Relaxed structures from a DFT study of N at the Σ5 (210)[001] symmetric tilt grain boundary in fcc Ir

They can include metastable forms and reference structures, such as a clean host or a free molecule. Learned potentials proposed many of the starting structures, and made any amorphous part.

A periodic cell (Ir149N), relaxed in r2SCAN with the first 25 atoms held:
150
Lattice="9.6125 4.2988 0 0 8.5976 0 0 0 26.6006" pbc="T T T"
Ir 0 0.479 1.174
Ir 1.923 4.778 1.174
Ir 5.767 4.778 1.174
Ir 3.845 9.077 1.174
Ir 7.69 9.077 1.174
Ir 0 3.017 1.84
Ir 3.845 3.017 1.84
Ir 1.923 7.316 1.84
Ir 5.767 7.316 1.84
Ir 7.69 11.615 1.84
Ir 0 2.996 24.702
Ir 3.845 2.996 24.702
Ir 1.923 7.295 24.702
Ir 5.767 7.295 24.702
Ir 7.69 11.594 24.702
Ir 0 0.45 25.368
Ir 1.923 4.749 25.368
Ir 5.767 4.749 25.368
Ir 3.845 9.048 25.368
Ir 7.69 9.048 25.368
Ir 1.922 2.208 26.577
Ir 0 6.507 26.577
Ir 3.845 6.507 26.577
Ir 7.69 6.507 26.577
Ir 5.767 10.806 26.577
Ir 1.921 1.304 2.755
Ir 0 5.605 2.756
Ir 3.842 5.604 2.76
Ir 7.689 5.606 2.752
Ir 5.765 9.905 2.752
Ir 3.842 8.166 3.649
Ir 9.611 12.465 3.65
Ir 1.916 3.866 3.652
Ir 5.765 3.87 3.65
Ir 7.687 8.169 3.651
Ir 3.842 2.172 4.461
Ir 1.92 6.464 4.48
Ir 5.767 6.467 4.461
Ir 9.61 6.469 4.461
Ir 7.685 10.769 4.461
Ir 3.842 4.748 5.342
Ir 7.69 4.748 5.335
Ir 5.761 9.049 5.336
Ir 9.602 9.05 5.343
Ir 1.919 9.051 5.336
Ir 1.918 3.042 6.25
Ir 5.758 3.041 6.241
Ir 3.841 7.333 6.243
Ir 7.685 7.34 6.237
Ir 9.608 11.635 6.244
Ir 0.001 1.333 7.027
Ir 1.918 5.626 7.041
Ir 5.774 5.636 7.028
Ir 3.837 9.93 7.024
Ir 7.68 9.934 7.027
Ir 3.833 3.921 7.948
Ir 7.685 3.916 7.918
Ir 1.92 8.222 7.931
Ir 5.752 8.223 7.921
Ir 9.606 8.22 7.936
Ir 1.908 2.223 8.823
Ir 0.002 6.495 8.809
Ir 3.836 6.497 8.811
Ir 7.685 6.486 8.784
Ir 5.734 10.798 8.803
Ir 0.013 0.503 9.617
Ir 1.903 4.789 9.648
Ir 5.759 4.774 9.605
Ir 3.828 9.105 9.616
Ir 7.672 9.087 9.602
Ir 1.917 7.323 10.54
Ir 5.777 7.36 10.489
Ir 9.599 7.369 10.506
Ir 7.679 11.647 10.481
Ir 3.756 3.15 10.61
Ir 7.689 5.633 11.41
Ir 3.893 5.677 11.392
Ir 5.773 9.938 11.406
Ir 9.585 9.921 11.39
Ir 1.833 1.378 11.471
Ir 5.798 3.903 12.081
Ir 3.883 8.178 12.072
Ir 7.705 8.183 12.07
Ir 9.589 12.464 12.071
N 2.639 2.972 12.342
Ir 1.936 6.408 13.218
Ir 5.782 6.407 13.296
Ir 9.529 6.351 13.336
Ir 7.689 10.69 13.294
Ir 3.949 1.988 13.417
Ir 1.914 3.814 14.081
Ir 5.769 3.769 14.479
Ir 3.868 8.094 14.483
Ir 7.693 8.089 14.478
Ir 9.607 12.395 14.474
Ir 0.052 5.537 15.053
Ir 3.832 5.54 15.071
Ir 7.68 5.548 15.143
Ir 1.909 1.249 15.151
Ir 5.813 9.834 15.187
Ir 0.043 2.981 15.977
Ir 3.832 2.976 16.018
Ir 1.931 7.269 16.028
Ir 5.777 7.265 16.049
Ir 7.704 11.556 16.041
Ir 1.932 4.692 16.838
Ir 0.012 0.419 16.934
Ir 5.77 4.714 16.928
Ir 3.847 9.014 16.938
Ir 7.72 9.003 16.948
Ir 1.927 2.128 17.73
Ir 0.014 6.404 17.722
Ir 3.848 6.404 17.722
Ir 7.712 6.416 17.74
Ir 5.765 10.722 17.744
Ir 0.018 3.847 18.605
Ir 3.842 3.847 18.607
Ir 7.699 3.843 18.615
Ir 1.931 8.14 18.614
Ir 5.776 8.145 18.619
Ir 0.005 1.264 19.519
Ir 1.93 5.558 19.493
Ir 5.78 5.564 19.506
Ir 3.848 9.864 19.521
Ir 7.689 9.864 19.512
Ir 1.927 2.977 20.294
Ir 5.769 2.977 20.302
Ir 0.004 7.268 20.291
Ir 3.854 7.269 20.289
Ir 7.701 7.275 20.299
Ir 0.004 4.694 21.201
Ir 3.85 4.695 21.2
Ir 7.693 4.694 21.206
Ir 1.926 8.991 21.201
Ir 5.771 8.992 21.206
Ir 0.005 2.123 22.079
Ir 3.848 2.122 22.082
Ir 1.926 6.417 22.066
Ir 5.773 6.421 22.077
Ir 7.691 10.721 22.079
Ir 1.926 3.823 22.89
Ir 5.77 3.827 22.89
Ir 0.003 8.123 22.885
Ir 3.848 8.121 22.886
Ir 7.693 8.125 22.889
Ir 1.924 1.268 23.784
Ir 0.001 5.568 23.781
Ir 3.846 5.569 23.782
Ir 7.692 5.569 23.785
Ir 5.768 9.868 23.786

A slab (Ir150N), relaxed in r2SCAN with the first 25 atoms held:
151
Lattice="9.6125 4.2988 0 0 8.5976 0 0 0 38" pbc="T T F"
Ir 3.841 2.992 17.566
Ir 1.919 7.29 17.566
Ir 5.764 7.291 17.566
Ir 9.609 7.291 17.566
Ir 7.686 11.589 17.566
Ir 1.919 4.738 18.228
Ir 5.764 4.738 18.228
Ir 9.609 4.738 18.228
Ir 3.841 9.037 18.228
Ir 7.686 9.037 18.228
Ir 1.919 2.225 19.44
Ir 3.841 6.523 19.44
Ir 7.686 6.523 19.44
Ir 5.764 10.822 19.44
Ir 9.609 10.822 19.44
Ir 1.919 4.814 20.633
Ir 5.764 4.814 20.633
Ir 9.609 4.814 20.633
Ir 3.841 9.113 20.633
Ir 7.686 9.113 20.633
Ir 3.841 3.043 21.301
Ir 1.919 7.341 21.301
Ir 5.764 7.341 21.301
Ir 9.609 7.341 21.301
Ir 7.686 11.64 21.301
Ir -0.001 2.118 6.497
Ir 3.844 2.118 6.497
Ir 1.922 6.416 6.497
Ir 5.767 6.417 6.497
Ir 7.689 10.715 6.497
Ir 1.921 3.825 7.242
Ir 5.765 3.825 7.242
Ir 3.843 8.124 7.242
Ir 7.688 8.124 7.242
Ir 9.61 12.423 7.242
Ir 1.921 1.228 7.984
Ir 3.843 5.527 7.984
Ir 7.688 5.527 7.984
Ir 5.766 9.825 7.984
Ir 9.611 9.825 7.984
Ir 3.843 3.011 8.925
Ir 1.92 7.31 8.925
Ir 5.765 7.31 8.925
Ir 9.61 7.31 8.925
Ir 7.688 11.608 8.925
Ir 1.92 4.73 9.799
Ir 5.765 4.73 9.799
Ir 9.61 4.73 9.799
Ir 3.843 9.029 9.799
Ir 7.688 9.029 9.799
Ir 1.92 2.126 10.61
Ir 3.842 6.425 10.61
Ir 7.687 6.425 10.61
Ir 5.765 10.724 10.61
Ir 9.61 10.723 10.61
Ir 3.842 3.848 11.489
Ir 7.687 3.848 11.489
Ir 1.92 8.147 11.489
Ir 5.764 8.147 11.489
Ir 9.61 8.147 11.489
Ir 1.919 5.562 12.367
Ir 5.764 5.562 12.367
Ir 9.609 5.562 12.367
Ir 3.841 9.861 12.367
Ir 7.686 9.861 12.367
Ir 1.92 2.975 13.169
Ir 5.765 2.975 13.17
Ir 3.842 7.274 13.169
Ir 7.687 7.274 13.169
Ir 9.61 11.573 13.169
Ir 3.842 4.701 14.084
Ir 7.687 4.7 14.084
Ir 1.919 8.999 14.084
Ir 5.764 8.999 14.084
Ir 9.609 8.999 14.084
Ir 3.842 2.119 14.94
Ir 1.919 6.418 14.94
Ir 5.764 6.418 14.94
Ir 9.609 6.418 14.94
Ir 7.687 10.717 14.94
Ir 1.919 3.82 15.751
Ir 5.764 3.819 15.751
Ir 3.841 8.118 15.751
Ir 7.687 8.118 15.751
Ir 9.609 12.417 15.751
Ir 1.918 1.273 16.656
Ir 3.841 5.572 16.656
Ir 7.686 5.572 16.657
Ir 5.763 9.871 16.657
Ir 9.608 9.871 16.656
Ir 1.919 1.325 22.211
Ir 3.841 5.621 22.216
Ir 7.688 5.622 22.22
Ir 5.762 9.921 22.22
Ir 9.609 9.92 22.216
Ir 1.92 3.885 23.098
Ir 5.764 3.887 23.099
Ir 3.842 8.184 23.096
Ir 7.687 8.186 23.098
Ir 9.609 12.483 23.096
Ir 3.838 2.182 23.917
Ir 1.919 6.483 23.911
Ir 5.764 6.482 23.913
Ir 9.611 6.48 23.917
Ir 7.685 10.781 23.913
Ir 3.844 4.754 24.798
Ir 7.69 4.753 24.796
Ir 1.92 9.056 24.801
Ir 5.762 9.052 24.796
Ir 9.607 9.053 24.799
Ir 1.919 3.042 25.673
Ir 5.77 3.044 25.677
Ir 3.842 7.339 25.667
Ir 7.68 7.343 25.677
Ir 9.607 11.637 25.666
Ir 1.92 5.628 26.487
Ir 5.773 5.633 26.5
Ir 9.611 5.635 26.498
Ir 3.841 9.934 26.498
Ir 7.678 9.932 26.5
Ir 3.851 3.913 27.379
Ir 7.687 3.905 27.392
Ir 1.919 8.212 27.371
Ir 5.764 8.204 27.392
Ir 9.6 8.212 27.379
Ir 1.92 2.2 28.231
Ir 3.852 6.511 28.212
Ir 7.696 6.505 28.209
Ir 5.757 10.803 28.21
Ir 9.601 10.809 28.212
Ir 1.919 4.78 29.038
Ir 5.777 4.804 29.081
Ir 9.595 4.791 29.061
Ir 3.856 9.09 29.061
Ir 7.674 9.102 29.081
Ir 1.92 7.278 29.871
Ir 3.849 3.022 30.004
Ir 9.605 7.32 30.005
Ir 5.736 7.321 30.074
Ir 7.718 11.62 30.072
Ir 3.844 5.605 30.751
Ir 7.701 5.599 30.761
Ir 5.752 9.899 30.76
Ir 9.608 9.903 30.751
Ir 1.921 1.454 30.891
Ir 5.764 3.882 31.501
Ir 1.922 3.971 31.498
Ir 7.691 8.18 31.501
Ir 0.137 8.202 31.562
Ir 3.703 8.201 31.563
N 1.92 8.628 32.251

A slab (Ir150N), relaxed in r2SCAN with the first 25 atoms held:
151
Lattice="9.6125 4.2988 0 0 8.5976 0 0 0 38" pbc="T T F"
Ir 3.841 2.992 17.566
Ir 1.919 7.29 17.566
Ir 5.764 7.291 17.566
Ir 9.609 7.291 17.566
Ir 7.686 11.589 17.566
Ir 1.919 4.738 18.228
Ir 5.764 4.738 18.228
Ir 9.609 4.738 18.228
Ir 3.841 9.037 18.228
Ir 7.686 9.037 18.228
Ir 1.919 2.225 19.44
Ir 3.841 6.523 19.44
Ir 7.686 6.523 19.44
Ir 5.764 10.822 19.44
Ir 9.609 10.822 19.44
Ir 1.919 4.814 20.633
Ir 5.764 4.814 20.633
Ir 9.609 4.814 20.633
Ir 3.841 9.113 20.633
Ir 7.686 9.113 20.633
Ir 3.841 3.043 21.301
Ir 1.919 7.341 21.301
Ir 5.764 7.341 21.301
Ir 9.609 7.341 21.301
Ir 7.686 11.64 21.301
Ir 0 2.117 6.498
Ir 3.844 2.117 6.498
Ir 1.922 6.416 6.498
Ir 5.767 6.416 6.498
Ir 7.689 10.715 6.498
Ir 1.921 3.825 7.243
Ir 5.766 3.825 7.243
Ir 3.843 8.124 7.243
Ir 7.688 8.124 7.243
Ir 9.611 12.423 7.243
Ir 1.921 1.228 7.984
Ir 3.843 5.526 7.984
Ir 7.688 5.526 7.984
Ir 5.766 9.825 7.984
Ir 9.611 9.825 7.984
Ir 3.843 3.01 8.925
Ir 1.92 7.309 8.925
Ir 5.765 7.309 8.925
Ir 9.61 7.309 8.925
Ir 7.688 11.608 8.925
Ir 1.92 4.73 9.799
Ir 5.765 4.73 9.799
Ir 9.61 4.73 9.799
Ir 3.843 9.029 9.799
Ir 7.688 9.029 9.799
Ir 1.92 2.126 10.61
Ir 3.842 6.425 10.61
Ir 7.687 6.425 10.61
Ir 5.765 10.723 10.61
Ir 9.61 10.723 10.61
Ir 3.842 3.848 11.49
Ir 7.687 3.848 11.49
Ir 1.92 8.147 11.49
Ir 5.765 8.147 11.49
Ir 9.61 8.147 11.49
Ir 1.919 5.562 12.367
Ir 5.764 5.562 12.368
Ir 9.609 5.562 12.368
Ir 3.841 9.861 12.368
Ir 7.686 9.861 12.368
Ir 1.92 2.975 13.17
Ir 5.765 2.975 13.17
Ir 3.842 7.274 13.17
Ir 7.687 7.274 13.17
Ir 9.61 11.573 13.17
Ir 3.842 4.7 14.085
Ir 7.687 4.7 14.085
Ir 1.919 8.999 14.085
Ir 5.764 8.999 14.085
Ir 9.609 8.999 14.085
Ir 3.842 2.119 14.94
Ir 1.919 6.418 14.94
Ir 5.764 6.418 14.94
Ir 9.609 6.418 14.94
Ir 7.687 10.717 14.94
Ir 1.919 3.82 15.751
Ir 5.764 3.82 15.751
Ir 3.842 8.118 15.751
Ir 7.686 8.118 15.751
Ir 9.609 12.417 15.751
Ir 1.918 1.273 16.656
Ir 3.841 5.572 16.656
Ir 7.686 5.572 16.657
Ir 5.763 9.871 16.656
Ir 9.608 9.871 16.657
Ir 1.919 1.323 22.215
Ir 3.841 5.625 22.21
Ir 7.685 5.623 22.219
Ir 5.763 9.921 22.215
Ir 9.61 9.922 22.219
Ir 1.919 3.886 23.096
Ir 5.765 3.886 23.096
Ir 3.842 8.186 23.098
Ir 7.687 8.187 23.098
Ir 9.609 12.486 23.098
Ir 3.841 2.186 23.911
Ir 1.921 6.482 23.917
Ir 5.761 6.482 23.917
Ir 9.608 6.484 23.913
Ir 7.687 10.783 23.913
Ir 0 4.756 24.796
Ir 3.842 4.759 24.801
Ir 7.684 4.755 24.796
Ir 1.917 9.055 24.799
Ir 5.766 9.055 24.798
Ir 1.917 3.042 25.666
Ir 5.765 3.042 25.667
Ir 3.841 7.343 25.673
Ir 7.693 7.345 25.676
Ir 9.602 11.644 25.676
Ir 1.921 5.638 26.497
Ir 5.763 5.638 26.497
Ir 9.601 5.636 26.499
Ir 3.842 9.93 26.487
Ir 7.695 9.934 26.5
Ir 3.841 3.917 27.37
Ir 7.687 3.908 27.391
Ir 1.91 8.215 27.378
Ir 5.774 8.215 27.379
Ir 9.61 8.207 27.391
Ir 1.911 2.214 28.212
Ir 0.006 6.508 28.209
Ir 3.843 6.502 28.23
Ir 7.679 6.508 28.209
Ir 5.775 10.813 28.212
Ir 3.842 9.082 29.038
Ir 1.905 4.794 29.06
Ir 5.779 4.794 29.06
Ir 9.597 4.806 29.081
Ir 7.699 9.106 29.081
Ir 3.843 2.982 29.87
Ir 1.915 7.323 30.004
Ir 5.771 7.324 30.003
Ir 0.028 3.025 30.072
Ir 7.659 11.623 30.073
Ir 1.918 1.309 30.75
Ir 0.011 5.602 30.76
Ir 7.674 5.603 30.759
Ir 5.767 9.907 30.75
Ir 3.844 5.756 30.89
Ir 0.001 8.184 31.5
Ir 7.687 8.184 31.5
Ir 3.844 8.274 31.498
Ir 2.059 3.906 31.561
Ir 5.626 3.905 31.561
N 3.842 4.335 32.252

A slab (Ir149N), relaxed in r2SCAN with the first 25 atoms held:
150
Lattice="9.6125 4.2988 0 0 8.5976 0 0 0 38" pbc="T T F"
Ir 3.841 2.992 17.566
Ir 1.919 7.29 17.566
Ir 5.764 7.291 17.566
Ir 9.609 7.291 17.566
Ir 7.686 11.589 17.566
Ir 1.919 4.738 18.228
Ir 5.764 4.738 18.228
Ir 9.609 4.738 18.228
Ir 3.841 9.037 18.228
Ir 7.686 9.037 18.228
Ir 1.919 2.225 19.44
Ir 3.841 6.523 19.44
Ir 7.686 6.523 19.44
Ir 5.764 10.822 19.44
Ir 9.609 10.822 19.44
Ir 1.919 4.814 20.633
Ir 5.764 4.814 20.633
Ir 9.609 4.814 20.633
Ir 3.841 9.113 20.633
Ir 7.686 9.113 20.633
Ir 3.841 3.043 21.301
Ir 1.919 7.341 21.301
Ir 5.764 7.341 21.301
Ir 9.609 7.341 21.301
Ir 7.686 11.64 21.301
Ir 0 2.116 6.498
Ir 3.845 2.116 6.498
Ir 1.922 6.415 6.498
Ir 5.767 6.415 6.498
Ir 7.69 10.713 6.498
Ir 1.921 3.824 7.243
Ir 5.766 3.824 7.243
Ir 3.843 8.123 7.243
Ir 7.688 8.123 7.243
Ir 9.611 12.421 7.243
Ir 1.921 1.226 7.984
Ir 3.843 5.525 7.984
Ir 7.688 5.525 7.984
Ir 5.766 9.824 7.984
Ir 9.611 9.824 7.984
Ir 3.843 3.009 8.925
Ir 1.921 7.308 8.925
Ir 5.765 7.308 8.925
Ir 9.611 7.308 8.925
Ir 7.688 11.607 8.925
Ir 1.92 4.729 9.799
Ir 5.766 4.729 9.799
Ir 9.61 4.729 9.799
Ir 3.843 9.027 9.799
Ir 7.688 9.027 9.799
Ir 1.92 2.125 10.61
Ir 3.843 6.423 10.61
Ir 7.688 6.423 10.61
Ir 5.765 10.722 10.61
Ir 9.61 10.722 10.61
Ir 3.842 3.847 11.49
Ir 7.687 3.847 11.49
Ir 1.92 8.146 11.49
Ir 5.765 8.146 11.49
Ir 9.61 8.146 11.49
Ir 1.919 5.561 12.368
Ir 5.764 5.561 12.367
Ir 9.609 5.561 12.368
Ir 3.841 9.86 12.368
Ir 7.686 9.86 12.368
Ir 1.92 2.974 13.17
Ir 5.765 2.974 13.17
Ir 3.842 7.273 13.17
Ir 7.687 7.273 13.17
Ir 9.61 11.572 13.17
Ir 3.842 4.699 14.085
Ir 7.687 4.699 14.084
Ir 1.919 8.998 14.085
Ir 5.764 8.998 14.085
Ir 9.609 8.998 14.084
Ir 3.842 2.119 14.94
Ir 1.919 6.417 14.941
Ir 5.764 6.418 14.94
Ir 9.61 6.418 14.94
Ir 7.687 10.717 14.941
Ir 1.919 3.819 15.751
Ir 5.764 3.819 15.751
Ir 3.842 8.117 15.751
Ir 7.687 8.118 15.751
Ir 9.609 12.416 15.751
Ir 1.918 1.272 16.656
Ir 3.841 5.572 16.657
Ir 7.686 5.572 16.656
Ir 5.763 9.87 16.656
Ir 9.608 9.87 16.656
Ir 1.918 1.323 22.216
Ir 3.84 5.623 22.218
Ir 7.687 5.624 22.214
Ir 5.762 9.922 22.212
Ir 9.608 9.924 22.216
Ir 1.918 3.883 23.094
Ir 5.766 3.882 23.098
Ir 3.841 8.185 23.091
Ir 7.686 8.184 23.096
Ir 9.609 12.483 23.096
Ir 3.839 2.185 23.917
Ir 1.918 6.475 23.93
Ir 5.763 6.481 23.916
Ir 9.608 6.482 23.912
Ir 7.684 10.778 23.914
Ir 3.846 4.754 24.801
Ir 7.689 4.754 24.79
Ir 1.919 9.057 24.79
Ir 5.759 9.052 24.792
Ir 9.602 9.055 24.797
Ir 1.927 3.046 25.674
Ir 5.757 3.04 25.667
Ir 3.845 7.335 25.666
Ir 7.693 7.342 25.661
Ir 9.603 11.637 25.677
Ir 0.003 1.333 26.497
Ir 1.913 5.634 26.495
Ir 5.773 5.638 26.5
Ir 3.842 9.929 26.501
Ir 7.678 9.928 26.509
Ir 0.015 3.904 27.373
Ir 3.848 3.913 27.41
Ir 7.673 3.918 27.366
Ir 1.92 8.214 27.367
Ir 5.763 8.212 27.369
Ir 1.94 2.229 28.237
Ir 3.831 6.505 28.199
Ir 7.699 6.502 28.209
Ir 5.77 10.803 28.223
Ir 9.604 10.792 28.203
Ir 5.78 4.772 29.048
Ir 9.599 4.79 29.042
Ir 1.92 4.771 29.127
Ir 3.836 9.082 29.06
Ir 7.658 9.062 29.063
Ir 0.059 3.033 29.982
Ir 1.879 7.272 29.998
Ir 5.779 7.306 29.964
Ir 7.676 11.622 29.963
Ir 3.729 3.053 30.073
Ir 1.896 1.231 30.698
Ir 3.832 5.729 30.722
Ir 9.55 9.906 30.721
Ir 7.769 5.619 30.804
Ir 5.856 9.8 30.864
Ir 7.735 8.149 31.47
Ir 3.807 8.174 31.486
Ir 9.589 12.461 31.481
Ir 5.71 4.343 31.607
N 4.976 2.647 31.671

A slab (Ir150), relaxed in r2SCAN with the first 25 atoms held:
150
Lattice="9.6125 4.2988 0 0 8.5976 0 0 0 38" pbc="T T F"
Ir 3.841 2.992 17.566
Ir 1.919 7.29 17.566
Ir 5.764 7.291 17.566
Ir 9.609 7.291 17.566
Ir 7.686 11.589 17.566
Ir 1.919 4.738 18.228
Ir 5.764 4.738 18.228
Ir 9.609 4.738 18.228
Ir 3.841 9.037 18.228
Ir 7.686 9.037 18.228
Ir 1.919 2.225 19.44
Ir 3.841 6.523 19.44
Ir 7.686 6.523 19.44
Ir 5.764 10.822 19.44
Ir 9.609 10.822 19.44
Ir 1.919 4.814 20.633
Ir 5.764 4.814 20.633
Ir 9.609 4.814 20.633
Ir 3.841 9.113 20.633
Ir 7.686 9.113 20.633
Ir 3.841 3.043 21.301
Ir 1.919 7.341 21.301
Ir 5.764 7.341 21.301
Ir 9.609 7.341 21.301
Ir 7.686 11.64 21.301
Ir -0.001 2.116 6.498
Ir 3.844 2.116 6.498
Ir 1.922 6.415 6.498
Ir 5.767 6.415 6.498
Ir 7.689 10.714 6.498
Ir 1.92 3.824 7.242
Ir 5.765 3.824 7.242
Ir 3.843 8.123 7.242
Ir 7.688 8.123 7.242
Ir 9.61 12.422 7.242
Ir 1.921 1.227 7.984
Ir 3.843 5.525 7.984
Ir 7.688 5.525 7.984
Ir 5.766 9.824 7.984
Ir 9.611 9.824 7.984
Ir 3.843 3.01 8.925
Ir 1.92 7.308 8.925
Ir 5.765 7.309 8.925
Ir 9.61 7.309 8.925
Ir 7.688 11.607 8.925
Ir 1.92 4.729 9.799
Ir 5.765 4.729 9.799
Ir 9.61 4.729 9.799
Ir 3.843 9.028 9.799
Ir 7.688 9.028 9.799
Ir 1.92 2.125 10.61
Ir 3.842 6.424 10.61
Ir 7.687 6.424 10.61
Ir 5.765 10.723 10.61
Ir 9.61 10.723 10.61
Ir 3.842 3.847 11.49
Ir 7.687 3.847 11.49
Ir 1.92 8.146 11.49
Ir 5.764 8.146 11.49
Ir 9.61 8.146 11.49
Ir 1.919 5.562 12.367
Ir 5.764 5.562 12.367
Ir 9.609 5.562 12.367
Ir 3.841 9.86 12.367
Ir 7.686 9.86 12.367
Ir 1.92 2.975 13.17
Ir 5.765 2.975 13.17
Ir 3.842 7.273 13.17
Ir 7.687 7.274 13.17
Ir 9.61 11.572 13.17
Ir 3.842 4.7 14.085
Ir 7.687 4.7 14.085
Ir 1.919 8.999 14.085
Ir 5.764 8.999 14.085
Ir 9.609 8.999 14.085
Ir 3.842 2.119 14.94
Ir 1.919 6.418 14.94
Ir 5.764 6.418 14.94
Ir 9.609 6.418 14.94
Ir 7.687 10.717 14.94
Ir 1.919 3.819 15.751
Ir 5.764 3.819 15.751
Ir 3.842 8.118 15.751
Ir 7.687 8.118 15.751
Ir 9.609 12.417 15.751
Ir 1.918 1.273 16.656
Ir 3.841 5.572 16.656
Ir 7.686 5.572 16.656
Ir 5.763 9.871 16.656
Ir 9.608 9.87 16.656
Ir 1.919 1.323 22.217
Ir 3.841 5.622 22.217
Ir 7.686 5.622 22.217
Ir 5.763 9.921 22.217
Ir 9.608 9.921 22.217
Ir 1.92 3.886 23.098
Ir 5.765 3.886 23.098
Ir 3.842 8.185 23.098
Ir 7.687 8.185 23.098
Ir 9.61 12.484 23.098
Ir 3.841 2.184 23.914
Ir 1.919 6.482 23.914
Ir 5.764 6.482 23.914
Ir 9.609 6.482 23.914
Ir 7.686 10.781 23.914
Ir 3.842 4.754 24.798
Ir 7.687 4.754 24.798
Ir 1.92 9.053 24.798
Ir 5.765 9.053 24.798
Ir 9.61 9.053 24.798
Ir 1.919 3.041 25.672
Ir 5.764 3.041 25.672
Ir 3.841 7.339 25.672
Ir 7.686 7.339 25.673
Ir 9.609 11.638 25.672
Ir 1.92 5.633 26.498
Ir 5.765 5.633 26.498
Ir 9.61 5.633 26.498
Ir 3.842 9.932 26.498
Ir 7.687 9.931 26.498
Ir 3.842 3.91 27.381
Ir 7.687 3.91 27.381
Ir 1.92 8.208 27.381
Ir 5.765 8.209 27.381
Ir 9.61 8.208 27.382
Ir 1.921 2.211 28.215
Ir 3.844 6.509 28.215
Ir 7.688 6.509 28.215
Ir 5.766 10.808 28.215
Ir 9.611 10.808 28.215
Ir 1.919 4.794 29.069
Ir 5.765 4.794 29.069
Ir 9.61 4.794 29.069
Ir 3.842 9.093 29.068
Ir 7.687 9.093 29.068
Ir -0.001 3.012 30.012
Ir 3.844 3.012 30.011
Ir 1.922 7.311 30.011
Ir 5.767 7.311 30.01
Ir 7.689 11.61 30.012
Ir 1.921 1.31 30.764
Ir 3.843 5.609 30.763
Ir 7.689 5.609 30.763
Ir 5.766 9.908 30.764
Ir 9.611 9.908 30.764
Ir 1.923 3.894 31.5
Ir 5.767 3.892 31.499
Ir 0 8.193 31.5
Ir 3.845 8.193 31.499
Ir 7.689 8.193 31.499
